Relaxed surfaces of Ti3Mn2 (I4/mmm)

Miller indices refer to the conventional cell with roughly a = 3.0 Å, c = 15.5 Å. A slab's termination, or an adsorbate's site, needn't be the most stable one. Unless it was free, the lattice is the bulk crystal's, which may come from another functional.

A (001) slab (4 Mn and 6 Ti atoms, net moment 0.7 μB), relaxed in r2SCAN+rVV10:
10
Lattice="3.0131 0 0 0 3.0131 0 0 0 28.241" pbc="T T F"
Ti 0 0 7.389
Mn 1.507 1.507 8.682
Ti 0 0 10.237
Mn 1.507 1.507 11.753
Ti 0 0 13.121
Ti 1.507 1.507 15.12
Mn 0 0 16.488
Ti 1.507 1.507 18.004
Mn 0 0 19.559
Ti 1.507 1.507 20.852
